Relaxed surfaces of Nb2AlC (P63/mmc)

Miller indices refer to the conventional cell with roughly a = 3.1 Å, c = 13.9 Å. A slab's termination, or an adsorbate's site, needn't be the most stable one. Unless it was free, the lattice is the bulk crystal's, which may come from another functional.

A (0001) slab with H added as an adsorbate (6 Al, 6 C, 1 H and 12 Nb atoms), relaxed in r2SCAN with the first 15 atoms held:
25
Lattice="0 5.3755 0 -4.6553 2.6878 0 0 0 26.4937" pbc="T T F"
Al -3.104 1.792 6.169
Al 0 1.792 6.169
Al -1.552 4.48 6.169
Nb -1.552 0.896 8.384
Nb -3.104 3.584 8.384
Nb 0 3.584 8.384
C 0 0 9.629
C -1.552 2.688 9.629
C -3.104 5.376 9.629
Nb -3.104 1.792 10.877
Nb 0 1.792 10.877
Nb -1.552 4.48 10.877
Al -1.552 0.896 13.117
Al -3.104 3.584 13.117
Al 0 3.584 13.117
Nb -3.103 1.792 15.346
Nb 0 1.791 15.377
Nb -1.551 4.48 15.377
C -4.636 2.677 16.617
C -1.57 2.677 16.616
C -3.103 5.397 16.616
Nb -1.552 0.896 17.814
Nb -3.103 3.583 17.814
Nb -4.655 6.272 17.814
H -3.105 1.793 18.835

A (0001) slab with H added as an adsorbate (6 Al, 6 C, 1 H and 12 Nb atoms), relaxed in r2SCAN with the first 15 atoms held:
25
Lattice="0 5.3755 0 -4.6553 2.6878 0 0 0 26.4937" pbc="T T F"
Al -3.104 1.792 6.169
Al 0 1.792 6.169
Al -1.552 4.48 6.169
Nb -1.552 0.896 8.384
Nb -3.104 3.584 8.384
Nb 0 3.584 8.384
C 0 0 9.629
C -1.552 2.688 9.629
C -3.104 5.376 9.629
Nb -3.104 1.792 10.877
Nb 0 1.792 10.877
Nb -1.552 4.48 10.877
Al -1.552 0.896 13.117
Al -3.104 3.584 13.117
Al 0 3.584 13.117
Nb -3.104 1.8 15.364
Nb -0.007 1.788 15.364
Nb -1.544 4.475 15.364
C 0 0 16.645
C -1.552 2.688 16.645
C -3.104 5.376 16.552
Nb -3.104 3.628 17.815
Nb -4.617 6.249 17.815
Nb -1.59 6.249 17.815
H -3.104 5.376 18.968

A (0001) slab (6 Al, 6 C and 12 Nb atoms), relaxed in HSE06+D4 with the first 15 atoms held:
24
Lattice="0 5.3755 0 -4.6553 2.6878 0 0 0 26.4937" pbc="T T F"
Al -3.104 1.792 6.169
Al 0 1.792 6.169
Al -1.552 4.48 6.169
Nb -1.552 0.896 8.384
Nb -3.104 3.584 8.384
Nb 0 3.584 8.384
C 0 0 9.629
C -1.552 2.688 9.629
C -3.104 5.376 9.629
Nb -3.104 1.792 10.877
Nb 0 1.792 10.877
Nb -1.552 4.48 10.877
Al -1.552 0.896 13.117
Al -3.104 3.584 13.117
Al 0 3.584 13.117
Nb -3.104 1.792 15.336
Nb 0 1.792 15.336
Nb -1.552 4.48 15.336
C 0 0 16.57
C -1.552 2.688 16.57
C -3.104 5.376 16.57
Nb -1.552 0.896 17.714
Nb -3.104 3.584 17.714
Nb 0 3.584 17.714

A (0001) slab with H added as an adsorbate (6 Al, 6 C, 1 H and 12 Nb atoms), relaxed in HSE06+D4 with the first 15 atoms held:
25
Lattice="0 5.3755 0 -4.6553 2.6878 0 0 0 26.4937" pbc="T T F"
Al -3.104 1.792 6.169
Al 0 1.792 6.169
Al -1.552 4.48 6.169
Nb -1.552 0.896 8.384
Nb -3.104 3.584 8.384
Nb 0 3.584 8.384
C 0 0 9.629
C -1.552 2.688 9.629
C -3.104 5.376 9.629
Nb -3.104 1.792 10.877
Nb 0 1.792 10.877
Nb -1.552 4.48 10.877
Al -1.552 0.896 13.117
Al -3.104 3.584 13.117
Al 0 3.584 13.117
Nb -3.103 1.792 15.305
Nb 0 1.791 15.341
Nb -1.551 4.48 15.341
C -4.636 2.677 16.546
C -1.57 2.677 16.545
C -3.103 5.397 16.545
Nb -1.549 0.895 17.713
Nb -3.103 3.586 17.712
Nb -0.002 3.582 17.712
H -3.104 1.792 18.717
